Relaxed point defects in ErSbO4 (P-1)

Each is one defect in a periodic cell, named by the atoms that it adds and removes. Nearby atoms may have rearranged, and its site needn't be the most stable one. Unless it was free, the lattice is the bulk crystal's, which may come from another functional.

One Er vacancy (Er15O64Sb16, charge -3), loosely relaxed in r2SCAN:
95
Lattice="-10.6042 -0.0016 -0.0187 -5.0809 -6.3064 7.4447 -4.9877 8.564 7.4435" pbc="T T T"
O -2.051 -0.252 1.326
O -7.336 -0.246 1.266
O -10.547 1.248 2.443
O -5.25 1.233 2.442
Er -3.842 -0.459 2.745
Er -9.105 -0.418 2.719
O -10.741 -1.968 2.867
O -5.451 -2.014 2.88
O -7.811 1.753 2.894
O -2.475 1.794 2.907
O -13.124 -0.634 4.513
O -7.844 -0.62 4.527
O -4.871 3.026 4.539
O -10.139 3.075 4.549
Er -11.806 1.593 4.69
Er -6.521 1.557 4.694
Er -6.379 5.349 4.739
Er -11.471 5.311 4.845
Er -11.571 -2.164 4.883
Er -6.282 -2.168 4.886
O -5.071 -0.125 4.934
O -10.389 -0.101 4.977
O -12.894 -3.851 5.096
O -12.846 3.625 5.105
O -7.6 -3.817 5.187
O -7.493 3.566 5.186
O -4.399 -2.348 6.088
O -13.593 1.385 6.097
O -9.636 5.111 6.145
O -4.452 5.107 6.087
Sb -14.452 -4.257 6.172
O -9.73 -2.295 6.174
Sb -14.218 -0.485 6.193
Sb -8.922 -0.47 6.228
O -8.277 1.379 6.165
Sb -14.41 3.225 6.187
Sb -9.075 3.217 6.23
Sb -14.211 6.926 6.16
Sb -8.903 6.991 6.206
Sb -9.16 -4.191 6.254
O -5.554 -5.03 6.948
O -12.513 -1.252 6.943
O -7.183 -1.204 6.911
O -10.805 2.469 6.918
O -12.532 6.157 6.946
O -10.871 -4.953 6.954
O -5.478 2.431 6.98
O -7.174 6.233 6.958
O -15.178 -0.302 7.844
O -13.55 -3.959 7.928
O -9.871 -0.196 7.917
O -13.499 3.475 7.925
O -15.134 7.224 7.891
O -8.237 -3.938 7.985
O -8.155 3.476 7.964
O -9.792 7.204 7.982
O -16.281 -2.891 8.557
O -10.946 -2.849 8.634
O -16.23 4.605 8.624
O -10.926 4.58 8.607
Sb -11.544 6.461 8.635
Sb -11.805 -4.666 8.661
Sb -6.488 -4.695 8.662
Sb -6.23 -0.962 8.668
Sb -11.606 -0.921 8.708
O -12.364 0.866 8.685
O -7.03 0.871 8.738
Sb -11.77 2.702 8.651
Sb -6.407 2.739 8.703
Sb -6.238 6.475 8.663
O -7.83 -1.348 9.679
O -10.234 2.341 9.803
O -13.073 6.125 9.773
O -7.755 6.072 9.805
Er -9.149 -2.992 9.982
Er -14.469 -2.918 9.958
O -12.868 -1.548 9.99
O -15.66 2.517 10.024
Er -14.399 4.378 9.982
Er -9.139 4.391 9.96
Er -8.818 0.703 10.144
O -15.82 -1.061 10.305
O -10.37 -0.864 10.307
O -7.601 2.864 10.345
O -12.646 3.181 10.327
O -18.196 0.449 11.942
O -9.95 4.197 11.986
O -15.219 4.295 12.022
O -12.876 0.637 12.053
Er -16.81 2.699 12.065
Er -11.645 2.657 12.15
O -10.138 1.039 12.386
O -15.619 1.042 12.715
O -18.63 2.487 13.548
O -13.361 2.561 13.672

One Er vacancy (Er15O64Sb16, charge -2, atomic moments summing to 0.8 μB), loosely relaxed in r2SCAN:
95
Lattice="-10.6042 -0.0016 -0.0187 -5.0809 -6.3064 7.4447 -4.9877 8.564 7.4435" pbc="T T T"
O -7.345 -0.251 1.274
O -2.056 -0.256 1.309
O -10.552 1.244 2.437
O -5.252 1.247 2.441
Er -3.84 -0.454 2.742
Er -9.115 -0.433 2.722
O -10.747 -1.974 2.867
O -5.448 -2.011 2.875
O -7.814 1.769 2.896
O -2.483 1.781 2.904
O -13.122 -0.64 4.515
O -7.839 -0.622 4.522
O -10.156 3.072 4.548
O -4.884 3.06 4.541
Er -11.816 1.581 4.692
Er -6.519 1.559 4.699
Er -11.484 5.305 4.841
Er -6.313 5.315 4.789
Er -11.566 -2.172 4.886
Er -6.277 -2.17 4.879
O -5.073 -0.122 4.932
O -10.388 -0.107 4.975
O -12.899 -3.85 5.088
O -12.851 3.618 5.1
O -7.598 -3.817 5.181
O -7.511 3.574 5.165
O -4.4 -2.345 6.099
O -13.596 1.383 6.1
O -9.651 5.107 6.144
O -4.428 5.111 6.11
Sb -14.452 -4.253 6.172
Sb -9.155 -4.197 6.244
O -9.735 -2.298 6.201
Sb -14.221 -0.486 6.186
Sb -8.915 -0.472 6.215
O -8.276 1.38 6.159
Sb -14.406 3.221 6.194
Sb -9.083 3.213 6.226
Sb -14.201 6.936 6.172
Sb -8.911 6.979 6.215
O -5.556 -5.023 6.944
O -7.186 -1.213 6.914
O -10.809 2.46 6.923
O -12.512 6.169 6.937
O -7.172 6.231 6.938
O -10.871 -4.933 6.962
O -12.508 -1.243 6.951
O -5.485 2.435 6.97
O -15.172 -0.296 7.845
O -13.552 -3.956 7.932
O -9.835 -0.19 7.922
O -13.495 3.476 7.927
O -15.133 7.228 7.896
O -8.247 -3.942 7.982
O -8.157 3.474 7.955
O -9.807 7.217 7.97
O -16.293 -2.893 8.569
O -16.237 4.605 8.615
O -10.925 4.579 8.611
Sb -11.547 6.458 8.641
Sb -11.814 -4.684 8.662
Sb -6.498 -4.702 8.654
O -11.015 -2.827 8.7
Sb -6.224 -0.959 8.652
Sb -11.569 -0.879 8.677
O -12.374 0.87 8.693
O -7.027 0.866 8.738
Sb -11.77 2.713 8.655
Sb -6.412 2.74 8.695
Sb -6.236 6.475 8.66
O -7.783 -1.348 9.737
O -10.243 2.34 9.816
O -13.077 6.118 9.771
O -7.766 6.078 9.781
Er -14.504 -2.976 9.958
Er -9.143 -2.994 9.989
O -12.887 -1.497 9.995
O -15.665 2.518 10.018
Er -14.405 4.375 9.981
Er -9.134 4.395 9.959
Er -8.809 0.718 10.155
O -15.774 -1.066 10.29
O -10.38 -0.86 10.303
O -7.606 2.859 10.337
O -12.656 3.166 10.332
O -18.19 0.462 11.949
O -9.951 4.204 11.984
O -15.223 4.296 12.023
O -12.854 0.591 12.053
Er -16.817 2.702 12.054
Er -11.623 2.67 12.142
O -10.134 1.033 12.394
O -15.592 1.033 12.666
O -18.626 2.494 13.554
O -13.359 2.545 13.645

One Sb vacancy (Er16O64Sb15, charge -5), loosely relaxed in r2SCAN:
95
Lattice="-10.6042 -0.0016 -0.0187 -5.0809 -6.3064 7.4447 -4.9877 8.564 7.4435" pbc="T T T"
O -7.312 -0.314 1.171
O -1.984 -0.23 1.327
O -5.152 1.212 2.342
O -10.433 1.177 2.408
Er -9.047 -0.473 2.711
Er -3.777 -0.439 2.747
Er -9.133 3.211 2.839
O -10.717 -1.973 2.884
O -5.419 -1.995 2.861
O -7.755 1.471 2.861
O -2.449 1.757 2.954
O -10.577 3.283 4.26
O -7.586 3.546 4.426
O -7.877 -0.773 4.539
O -13.168 -0.697 4.542
O -4.937 3.079 4.589
Er -6.688 1.65 4.822
Er -6.243 -2.163 4.889
Er -11.53 -2.125 4.91
Er -11.71 1.7 4.887
Er -11.38 5.147 4.949
Er -6.4 5.147 4.918
O -10.378 -0.127 5.019
O -5.109 -0.125 4.953
O -12.859 -3.818 5.143
O -7.573 -3.849 5.086
O -12.997 3.67 5.087
O -13.677 1.391 6.127
O -9.588 5.233 6.118
Sb -14.42 -4.236 6.208
Sb -9.089 -4.212 6.229
O -9.705 -2.328 6.237
O -4.411 -2.335 6.2
Sb -14.252 -0.474 6.197
Sb -14.455 3.229 6.225
O -4.475 5.126 6.186
Sb -14.173 6.911 6.166
Sb -8.878 6.961 6.185
Sb -8.885 -0.443 6.267
O -8.167 1.284 6.274
O -10.813 -4.963 6.929
O -12.49 -1.197 6.916
O -11.111 2.375 6.863
O -5.572 2.521 6.949
O -12.447 6.151 6.914
O -7.074 6.323 6.906
O -5.528 -4.934 6.985
O -7.165 -1.325 6.965
O -13.469 -3.989 7.935
O -15.228 -0.153 7.866
O -15.073 7.228 7.906
O -9.792 7.296 7.943
O -8.168 -3.964 7.971
O -9.906 -0.248 7.978
O -13.579 3.483 7.976
O -8.062 3.659 8.066
Sb -11.76 -4.755 8.638
Sb -11.766 2.705 8.571
Sb -11.482 6.446 8.616
Sb -11.627 -0.956 8.695
Sb -6.271 -0.968 8.706
Sb -6.533 2.76 8.666
O -16.19 4.619 8.705
O -10.963 4.557 8.689
Sb -6.199 6.487 8.659
Sb -6.407 -4.653 8.75
O -11.045 -2.877 8.781
O -16.204 -2.832 8.767
O -12.426 0.861 8.797
O -7.094 0.86 8.782
O -13.28 -1.276 9.618
O -7.875 -1.372 9.725
O -13.029 6.075 9.73
O -7.74 6.113 9.776
O -10.316 2.346 9.872
O -15.639 2.433 9.882
Er -9.065 4.367 9.857
Er -14.396 4.432 9.973
Er -9.139 -3.052 10.068
Er -14.2 0.745 10.194
Er -8.862 0.679 10.212
O -15.873 -0.636 10.327
O -12.833 2.915 10.307
O -10.55 -0.858 10.379
O -7.598 2.8 10.458
O -12.829 0.558 11.932
O -18.161 0.417 11.978
O -9.887 4.224 11.991
O -15.205 4.277 12.005
Er -16.85 2.7 12.115
Er -11.537 2.665 12.075
O -10.081 1.061 12.387
O -15.374 1.164 12.357
O -18.608 2.49 13.573
O -13.283 2.525 13.59

One Sb vacancy (Er16O64Sb15, charge -4, atomic moments summing to 0.8 μB), loosely relaxed in r2SCAN:
95
Lattice="-10.6042 -0.0016 -0.0187 -5.0809 -6.3064 7.4447 -4.9877 8.564 7.4435" pbc="T T T"
O -7.3 -0.283 1.235
O -1.988 -0.247 1.306
O -10.425 1.175 2.354
O -5.14 1.21 2.36
Er -9.058 -0.458 2.732
Er -3.757 -0.444 2.745
O -10.708 -1.968 2.883
O -5.407 -1.988 2.862
O -7.731 1.617 2.902
O -2.439 1.719 2.941
O -10.603 3.243 4.257
O -7.839 -0.706 4.541
O -13.164 -0.69 4.555
O -5.082 3.12 4.594
O -7.74 3.564 4.576
Er -6.242 -2.17 4.886
Er -11.531 -2.135 4.905
Er -6.674 1.527 4.881
Er -11.747 1.661 4.888
Er -6.359 5.255 4.928
O -10.364 -0.123 4.997
O -5.111 -0.133 4.983
O -13.092 3.651 4.986
Er -11.391 5.114 4.952
O -12.851 -3.824 5.147
O -7.58 -3.843 5.086
O -9.433 5.17 5.933
O -13.707 1.396 6.114
Sb -14.415 -4.239 6.204
Sb -9.094 -4.21 6.232
O -9.699 -2.317 6.223
O -4.409 -2.338 6.197
Sb -14.244 -0.483 6.215
Sb -14.492 3.231 6.216
O -4.481 5.134 6.185
Sb -14.164 6.917 6.17
Sb -8.861 6.958 6.165
Sb -8.89 -0.439 6.271
O -8.178 1.299 6.305
O -11.157 2.423 6.832
O -10.811 -4.959 6.947
O -12.485 -1.201 6.935
O -12.437 6.161 6.923
O -7.061 6.327 6.898
O -5.531 -4.946 6.961
O -7.162 -1.31 6.955
O -5.58 2.486 6.956
O -13.464 -3.977 7.936
O -15.194 -0.19 7.904
O -15.061 7.219 7.91
O -9.792 7.219 7.908
O -8.171 -3.96 7.971
O -9.905 -0.221 7.973
O -13.59 3.496 7.952
O -8.052 3.659 8.062
Sb -11.778 2.71 8.562
Sb -11.494 6.457 8.638
Sb -11.745 -4.719 8.66
Sb -6.424 -4.678 8.717
O -16.229 -2.847 8.736
Sb -6.278 -0.972 8.702
Sb -11.603 -0.949 8.705
Sb -6.528 2.762 8.679
O -16.18 4.611 8.699
O -10.964 4.568 8.663
Sb -6.188 6.479 8.657
O -10.994 -2.859 8.793
O -12.437 0.853 8.787
O -7.073 0.856 8.793
O -7.877 -1.37 9.715
O -13.193 -1.318 9.727
Er -9.068 4.371 9.847
O -13.029 6.089 9.762
O -7.722 6.107 9.784
O -15.632 2.423 9.892
O -10.319 2.35 9.855
Er -14.393 4.433 9.976
Er -9.102 -3.062 10.128
Er -14.361 -3.083 10.173
Er -14.201 0.729 10.19
Er -8.853 0.692 10.207
O -15.848 -0.705 10.329
O -12.831 2.927 10.291
O -10.529 -0.837 10.392
O -7.594 2.8 10.461
O -12.805 0.614 11.914
O -18.159 0.402 11.98
O -9.877 4.228 11.982
O -15.207 4.272 12.009
Er -16.843 2.696 12.122
Er -11.536 2.682 12.068
O -15.391 1.121 12.37
O -10.084 1.059 12.396
O -18.599 2.489 13.58
O -13.291 2.528 13.589

One interstitial O atom (Er16O65Sb16, charge -2), loosely relaxed in r2SCAN:
97
Lattice="-10.6042 -0.0016 -0.0187 -5.0809 -6.3064 7.4447 -4.9877 8.564 7.4435" pbc="T T T"
O -7.365 -0.27 1.297
O -2.051 -0.235 1.336
O -5.236 1.224 2.443
O -10.521 1.279 2.417
O -10.718 -1.969 2.843
Er -9.121 -0.393 2.786
O -5.457 -2.007 2.887
Er -3.827 -0.424 2.85
O -7.78 1.776 2.919
O -2.486 1.803 2.93
O -4.86 3.02 4.543
O -10.184 3.121 4.524
O -13.131 -0.581 4.556
O -7.805 -0.605 4.565
Er -11.847 1.534 4.738
Er -11.615 -2.136 4.834
Er -6.502 1.503 4.766
Er -11.539 5.261 4.823
Er -6.346 5.276 4.756
Er -6.261 -2.129 4.932
O -10.316 -0.08 4.86
O -5.001 -0.161 4.973
O -12.899 -3.848 5.141
O -7.604 -3.826 5.14
O -7.499 3.532 5.23
O -12.839 3.585 5.153
O -9.763 -2.332 6.107
O -9.674 5.124 6.122
O -4.409 5.102 6.104
Sb -14.457 -4.245 6.216
Sb -9.162 -4.204 6.223
O -4.406 -2.349 6.177
Sb -8.986 -0.484 6.243
O -13.601 1.382 6.235
O -8.314 1.367 6.193
Sb -14.418 3.208 6.204
Sb -9.103 3.208 6.21
Sb -14.214 6.925 6.172
Sb -8.909 6.983 6.236
Sb -14.178 -0.523 6.409
O -12.13 -1.011 6.695
O -10.822 2.449 6.945
O -5.563 2.578 6.942
O -12.472 6.208 6.915
O -7.189 6.226 6.949
O -10.866 -4.991 6.956
O -5.58 -4.975 6.963
O -7.329 -1.318 6.966
O -15.683 0.103 7.592
O -15.152 7.214 7.878
O -9.848 7.217 7.942
O -13.536 -4.017 7.951
O -8.253 -3.936 7.974
O -9.887 -0.255 7.969
O -13.495 3.502 7.952
O -8.224 3.494 7.978
O -13.802 -1.174 8.341
Sb -6.336 -0.927 8.641
Sb -11.8 -4.726 8.677
Sb -6.497 -4.666 8.694
O -11.061 -2.881 8.683
O -16.304 -2.827 8.668
Sb -11.741 -1.009 8.67
Sb -6.475 2.73 8.672
Sb -11.753 2.755 8.663
O -16.283 4.588 8.71
O -10.942 4.588 8.658
Sb -11.559 6.471 8.663
Sb -6.248 6.494 8.671
O -12.345 0.895 8.824
O -7.204 0.902 8.786
O -13.087 6.094 9.775
O -7.751 6.115 9.841
Er -14.373 -2.896 9.9
O -7.757 -1.356 9.867
O -15.576 2.332 9.857
O -10.273 2.403 9.891
Er -9.185 -2.981 9.971
Er -14.431 4.42 9.972
Er -9.11 4.435 9.993
Er -14.125 0.63 10.165
Er -8.924 0.669 10.182
O -10.372 -0.928 10.286
O -15.75 -0.832 10.262
O -12.812 2.962 10.344
O -12.786 -1.369 10.401
O -7.506 2.965 10.37
O -18.184 0.504 11.954
O -12.886 0.646 12.02
O -15.23 4.192 11.988
O -9.932 4.222 12.009
Er -16.878 2.685 12.142
Er -11.593 2.706 12.169
O -15.456 1.014 12.432
O -10.146 1.023 12.387
O -18.654 2.488 13.58
O -13.349 2.541 13.657

One interstitial O atom (Er16O65Sb16, charge -1, atomic moments summing to 0.9 μB), loosely relaxed in r2SCAN:
97
Lattice="-10.6042 -0.0016 -0.0187 -5.0809 -6.3064 7.4447 -4.9877 8.564 7.4435" pbc="T T T"
O -7.36 -0.257 1.29
O -2.051 -0.25 1.324
O -10.522 1.276 2.42
O -5.243 1.213 2.471
Er -9.123 -0.408 2.759
Er -3.812 -0.433 2.838
O -10.73 -1.975 2.858
O -5.447 -1.996 2.888
O -7.793 1.784 2.9
O -2.485 1.756 2.934
O -7.81 -0.608 4.543
O -10.196 3.127 4.524
O -13.122 -0.613 4.591
O -4.884 3.047 4.555
Er -6.511 1.524 4.723
Er -11.83 1.556 4.727
Er -6.308 5.269 4.773
Er -11.585 -2.163 4.865
Er -6.262 -2.145 4.916
O -10.352 -0.097 4.912
Er -11.543 5.269 4.855
O -5.021 -0.142 4.982
O -12.908 -3.846 5.116
O -7.606 -3.835 5.122
O -12.865 3.583 5.126
O -7.53 3.564 5.168
O -9.737 -2.325 6.135
O -9.687 5.117 6.149
O -4.414 5.109 6.127
Sb -14.45 -4.233 6.215
Sb -9.15 -4.213 6.224
O -4.418 -2.335 6.178
Sb -8.947 -0.48 6.215
O -13.593 1.378 6.227
O -8.303 1.378 6.162
Sb -14.424 3.211 6.21
Sb -9.101 3.214 6.205
Sb -14.211 6.938 6.197
Sb -8.901 6.967 6.225
Sb -14.191 -0.512 6.345
O -12.249 -1.162 6.839
O -10.821 2.456 6.939
O -5.566 2.552 6.94
O -12.475 6.199 6.928
O -7.17 6.22 6.933
O -10.859 -4.983 6.955
O -5.563 -4.973 6.966
O -7.291 -1.296 6.956
O -15.684 0.139 7.633
O -13.507 -3.941 7.94
O -9.834 -0.21 7.946
O -15.142 7.219 7.906
O -9.834 7.218 7.939
O -8.241 -3.958 7.975
O -13.497 3.485 7.952
O -8.218 3.491 7.969
O -14.132 -1.006 8.345
Sb -11.786 -4.707 8.678
Sb -6.496 -4.691 8.684
O -10.957 -2.885 8.692
O -16.335 -2.834 8.683
Sb -11.541 -0.983 8.685
Sb -6.359 -0.939 8.673
Sb -11.75 2.745 8.66
Sb -6.478 2.732 8.673
O -16.274 4.58 8.711
O -10.952 4.583 8.684
Sb -11.548 6.478 8.665
Sb -6.246 6.482 8.671
O -12.315 0.86 8.794
O -7.202 0.899 8.772
O -13.081 6.098 9.777
O -7.757 6.11 9.825
Er -14.419 -2.918 9.903
O -7.786 -1.344 9.878
O -15.591 2.34 9.872
O -10.287 2.399 9.911
Er -9.138 -3.018 10.012
Er -14.421 4.42 9.979
Er -9.111 4.437 9.998
Er -14.135 0.661 10.129
O -12.783 -1.412 10.171
Er -8.875 0.718 10.221
O -10.336 -0.892 10.314
O -15.778 -0.824 10.287
O -12.84 2.906 10.333
O -7.527 2.935 10.37
O -18.179 0.515 11.98
O -12.902 0.561 11.985
O -15.237 4.219 11.994
O -9.94 4.237 12.013
Er -16.871 2.687 12.146
Er -11.58 2.7 12.147
O -15.46 1.016 12.445
O -10.144 1.028 12.409
O -18.646 2.502 13.597
O -13.337 2.524 13.62

One interstitial Er atom (Er17O64Sb16, charge +3), loosely relaxed in r2SCAN:
97
Lattice="-10.6042 -0.0016 -0.0187 -5.0809 -6.3064 7.4447 -4.9877 8.564 7.4435" pbc="T T T"
Er -9.393 0.381 0.709
O -7.354 -0.223 1.252
O -1.997 -0.219 1.283
O -10.485 1.158 2.388
O -5.21 1.246 2.502
Er -3.796 -0.429 2.807
O -7.831 1.676 2.833
O -10.743 -1.919 2.851
O -5.465 -1.942 2.876
O -2.461 1.778 2.969
Er -9.044 -0.539 3.263
O -13.077 -0.593 4.582
O -10.244 3.095 4.565
O -4.921 3.058 4.573
Er -6.504 1.556 4.745
O -7.688 -0.581 4.757
Er -11.838 1.565 4.802
Er -6.327 5.26 4.835
Er -6.223 -2.166 4.913
Er -11.525 -2.131 4.923
Er -11.501 5.239 4.887
O -12.834 -3.831 4.953
O -5.025 -0.092 5.004
O -7.635 3.552 5.009
O -7.543 -3.842 5.147
O -10.292 -0.105 5.064
O -12.898 3.601 5.095
Sb -14.387 -4.082 5.98
Sb -14.187 6.809 6.002
O -4.447 5.065 6.085
Sb -9.111 -4.208 6.204
O -9.66 -2.289 6.184
O -4.393 -2.273 6.192
O -13.564 1.409 6.226
O -8.278 1.403 6.217
Sb -14.427 3.202 6.205
Sb -9.11 3.218 6.222
O -9.668 5.12 6.165
Sb -8.895 6.983 6.228
Sb -14.19 -0.435 6.255
Sb -8.853 -0.464 6.403
O -10.835 -4.941 6.93
O -10.832 2.463 6.938
O -12.498 6.227 6.909
O -7.178 6.216 6.931
O -5.429 -4.908 7.025
O -7.151 -1.29 7.037
O -12.475 -1.24 6.966
O -5.528 2.452 6.957
O -15.18 7.058 7.733
O -13.466 -3.987 7.818
O -13.518 3.52 7.937
O -8.175 3.514 7.932
O -9.854 7.25 7.927
O -8.259 -3.915 7.987
O -15.123 -0.218 7.97
O -9.859 -0.152 8.023
Sb -11.79 2.744 8.636
Sb -11.666 -4.661 8.672
Sb -6.576 -4.614 8.718
O -10.956 -2.831 8.719
Sb -11.576 -0.938 8.708
Sb -6.23 -0.949 8.74
O -12.397 0.872 8.735
O -7.068 0.863 8.719
Sb -6.464 2.732 8.664
O -16.276 4.583 8.699
O -11.006 4.597 8.675
Sb -11.548 6.486 8.659
Sb -6.286 6.456 8.669
O -16.249 -2.871 8.783
O -7.767 -1.327 9.833
O -7.801 6.132 9.792
O -13.081 6.188 9.84
O -13.054 -1.327 9.876
O -15.621 2.391 9.924
O -10.322 2.398 9.872
Er -14.415 4.44 9.949
Er -9.122 4.422 9.893
Er -14.396 -2.954 10.095
Er -9.122 -2.956 10.076
Er -8.872 0.724 10.13
Er -14.155 0.735 10.194
O -10.439 -0.882 10.343
O -12.874 2.904 10.318
O -7.58 2.878 10.322
O -15.711 -0.862 10.355
O -18.113 0.5 11.884
O -9.959 4.29 11.934
O -12.876 0.562 11.988
Er -16.806 2.68 12.041
O -15.196 4.281 11.988
Er -11.593 2.667 12.074
O -10.118 1.008 12.307
O -15.426 1.026 12.421
O -18.722 2.51 13.523
O -13.306 2.533 13.621

One interstitial Er atom (Er17O64Sb16, charge +2, atomic moments summing to 0.9 μB), loosely relaxed in r2SCAN:
97
Lattice="-10.6042 -0.0016 -0.0187 -5.0809 -6.3064 7.4447 -4.9877 8.564 7.4435" pbc="T T T"
Er -9.447 0.549 0.505
O -7.43 -0.214 1.277
O -2.044 -0.252 1.362
O -10.469 1.149 2.325
O -5.192 1.249 2.507
Er -3.808 -0.442 2.819
O -10.743 -1.95 2.877
O -5.477 -1.899 2.869
O -7.791 1.702 2.933
O -2.447 1.797 2.978
Er -9.053 -0.525 3.142
O -13.068 -0.573 4.576
O -10.222 3.094 4.562
O -4.924 3.09 4.597
O -7.73 -0.569 4.71
O -12.844 -3.803 4.786
Er -11.826 1.571 4.797
Er -6.51 1.57 4.769
Er -6.277 -2.157 4.879
Er -11.515 -2.11 4.925
Er -11.474 5.211 4.883
Er -6.3 5.277 4.854
O -10.297 -0.088 5.031
O -5.022 -0.042 4.989
O -7.6 -3.827 5.146
O -12.902 3.608 5.096
O -7.612 3.583 5.063
Sb -14.372 -4.005 5.868
Sb -14.145 6.786 6.03
O -4.408 -2.201 6.106
Sb -9.144 -4.203 6.232
O -9.682 -2.28 6.192
Sb -14.191 -0.405 6.239
O -13.543 1.426 6.231
O -8.277 1.404 6.232
Sb -14.418 3.21 6.226
Sb -9.102 3.217 6.233
O -9.663 5.115 6.2
O -4.455 5.067 6.159
Sb -8.897 6.977 6.242
Sb -8.866 -0.461 6.365
O -10.833 2.484 6.944
O -12.467 6.154 6.922
O -7.158 6.237 6.94
O -5.724 -5.047 6.985
O -10.871 -4.919 6.951
O -7.149 -1.273 6.993
O -12.475 -1.222 6.96
O -5.505 2.438 6.976
O -15.119 7.088 7.812
O -8.156 3.502 7.94
O -9.884 7.272 7.917
O -13.368 -3.884 7.965
O -8.317 -3.912 8.016
O -15.11 -0.223 7.965
O -9.859 -0.148 8.002
O -13.509 3.509 7.962
Sb -11.682 -4.644 8.721
Sb -6.625 -4.647 8.698
O -16.244 -2.902 8.717
O -10.915 -2.816 8.741
Sb -6.219 -0.978 8.705
Sb -11.564 -0.944 8.708
O -7.042 0.845 8.715
O -12.389 0.871 8.743
Sb -11.776 2.744 8.664
Sb -6.449 2.718 8.673
O -16.272 4.573 8.726
O -10.993 4.599 8.707
Sb -11.561 6.492 8.665
Sb -6.269 6.46 8.686
O -7.768 -1.351 9.775
O -7.818 6.113 9.763
O -13.043 -1.327 9.883
O -15.603 2.376 9.93
O -10.293 2.374 9.865
Er -9.101 4.398 9.886
O -13.058 6.153 9.875
Er -14.403 4.429 9.983
Er -14.382 -2.974 10.056
Er -9.119 -2.955 10.094
Er -8.847 0.706 10.123
Er -14.143 0.716 10.202
O -15.708 -0.896 10.334
O -7.575 2.827 10.325
O -12.853 2.895 10.349
O -10.429 -0.863 10.352
O -18.128 0.383 11.866
O -10.03 4.331 11.872
O -12.875 0.556 12.007
Er -16.794 2.661 12.042
O -15.214 4.267 12.008
Er -11.59 2.681 12.155
O -15.426 0.994 12.414
O -10.104 1.009 12.361
O -18.574 2.384 13.477
O -13.35 2.533 13.634

One interstitial Sb atom (Er16O64Sb17, charge +5), loosely relaxed in r2SCAN:
97
Lattice="-10.6042 -0.0016 -0.0187 -5.0809 -6.3064 7.4447 -4.9877 8.564 7.4435" pbc="T T T"
O -2.045 -0.316 1.252
O -7.393 -0.261 1.377
O -10.471 1.217 2.327
O -5.197 1.219 2.345
Er -9.18 -0.555 2.737
Er -3.792 -0.484 2.738
O -10.723 -2.072 2.869
O -5.412 -2.022 2.868
O -2.392 1.585 2.876
O -7.606 2.063 2.996
Sb -6.698 3.764 3.297
O -5.135 3.092 4.301
O -7.794 -0.582 4.508
O -10.189 3.098 4.491
O -13.095 -0.649 4.555
Er -11.822 1.479 4.696
O -13.055 3.53 4.806
Er -11.591 5.277 4.831
Er -11.559 -2.225 4.873
Er -6.221 -2.226 4.873
O -10.366 -0.154 4.935
O -5.017 -0.22 4.929
Er -6.468 1.265 4.969
O -12.924 -3.848 5.053
O -7.606 -3.815 5.093
O -7.505 3.843 5.069
Er -6.174 5.692 5.368
O -13.635 1.38 6.089
O -8.349 1.453 6.092
O -9.733 5.139 6.105
O -4.233 5.122 6.122
Sb -14.41 -4.232 6.201
Sb -9.125 -4.197 6.19
Sb -14.196 -0.528 6.205
Sb -8.916 -0.474 6.181
Sb -14.361 3.221 6.209
Sb -9.183 3.255 6.191
Sb -8.979 7.017 6.209
O -9.737 -2.295 6.287
O -4.408 -2.347 6.28
Sb -14.077 7.021 6.262
O -5.509 2.47 6.82
O -5.515 -5.011 6.904
O -10.873 -4.901 6.861
O -12.449 -1.264 6.906
O -7.141 -1.099 6.851
O -10.894 2.482 6.888
O -12.394 6.22 6.925
O -7.308 6.243 7.049
O -8.212 -3.994 7.939
O -15.136 -0.216 7.912
O -9.808 -0.098 7.948
O -13.455 3.507 7.895
O -8.175 3.517 7.854
O -15.128 7.178 7.922
O -9.883 7.292 7.919
O -13.455 -3.954 7.984
Sb -11.525 -0.782 8.508
O -16.239 4.573 8.538
Sb -11.74 -4.811 8.559
Sb -6.479 -4.806 8.572
Sb -6.297 -0.909 8.626
O -7.078 0.915 8.643
Sb -6.459 2.766 8.597
O -16.501 -2.874 8.666
O -12.453 0.89 8.692
Sb -11.753 2.772 8.655
O -10.915 4.568 8.66
Sb -11.521 6.452 8.682
Sb -6.245 6.451 8.713
O -10.962 -2.775 8.9
O -13.081 -1.471 9.722
O -7.859 -1.223 9.742
Er -14.716 -3.036 9.825
O -15.6 2.393 9.82
O -13.051 6.065 9.776
O -10.311 2.344 9.891
Er -14.416 4.422 9.945
O -7.733 6.07 9.855
Er -8.776 -3.121 10.009
Er -9.104 4.43 9.994
Er -14.208 0.767 10.216
Er -8.78 0.804 10.202
O -15.774 -0.903 10.263
O -12.865 2.883 10.304
O -7.553 2.866 10.278
O -10.735 -0.818 10.477
O -18.161 0.56 11.978
O -12.888 0.559 12.009
O -15.222 4.279 11.975
O -9.927 4.273 12.005
Er -16.857 2.727 12.072
Er -11.575 2.761 12.116
O -15.457 1.021 12.331
O -10.06 1.152 12.523
O -13.349 2.538 13.589
O -18.514 2.548 13.672
